Relaxed structures: I4/mmm WSi2(001) on Pm-3m MgAu(100)

1 cell of WSi2(001) on 1 of MgAu(100), with [010] along [010]; the film is strained by +1.6% and +1.6% in the plane and −0.4% along its normal. The learned potential PET-MAD placed the film on the substrate, for up to three pairs of terminations. DFT then relaxed up to 6 Å on each side of the interface, with the rest of the substrate held and the rest of the film rigid, and the same atoms of each slab alone.

The interface (4 Au, 4 Mg, 6 Si and 3 W atoms), relaxed in r2SCAN+rVV10:
17
Lattice="3.2533 0 0 0 3.2533 0 0 0 38.4" pbc="T T F"
Au 1.624 1.624 7.665
Mg 3.251 3.252 9.129
Au 1.627 1.628 10.836
Mg 0 0 12.443
Au 1.626 1.627 14.063
Mg 3.253 0 15.67
Au 1.625 1.627 17.305
Mg 3.252 0 18.833
Si 1.625 1.627 20.506
W 3.251 0 21.752
Si 1.625 1.627 23.031
Si 3.251 0.001 24.34
W 1.624 1.627 25.638
Si 3.252 0 26.913
Si 1.626 1.625 28.208
W 3.252 3.253 29.465
Si 1.628 1.625 30.701

The strained slab of I4/mmm WSi2(001) alone (6 Si and 3 W atoms), relaxed in r2SCAN+rVV10:
9
Lattice="3.2533 0 0 0 3.2533 0 0 0 24" pbc="T T F"
Si 1.621 1.629 6.956
W 3.248 0.002 8.142
Si 1.622 1.629 9.425
Si 3.249 0.002 10.709
W 1.622 1.629 12
Si 3.25 0.001 13.276
Si 1.624 1.627 14.571
W 3.249 0.001 15.827
Si 1.625 1.626 17.064

The interface (4 Au, 4 Mg, 6 Si and 3 W atoms), relaxed in r2SCAN+rVV10:
17
Lattice="3.2533 0 0 0 3.2533 0 0 0 38.4" pbc="T T F"
Mg 3.25 0.001 7.622
Au 1.626 1.627 9.097
Mg 3.252 0.002 10.792
Au 1.627 1.627 12.394
Mg 0 3.251 14.011
Au 1.627 1.625 15.619
Mg 0 0.003 17.249
Au 1.627 1.651 18.866
Si 0 2.277 20.662
W 1.627 0.648 21.875
Si 0 2.282 23.158
Si 1.627 0.649 24.457
W 0 2.277 25.744
Si 1.628 0.649 27.019
Si 0.002 2.274 28.314
W 1.628 0.648 29.571
Si 0.004 2.274 30.807
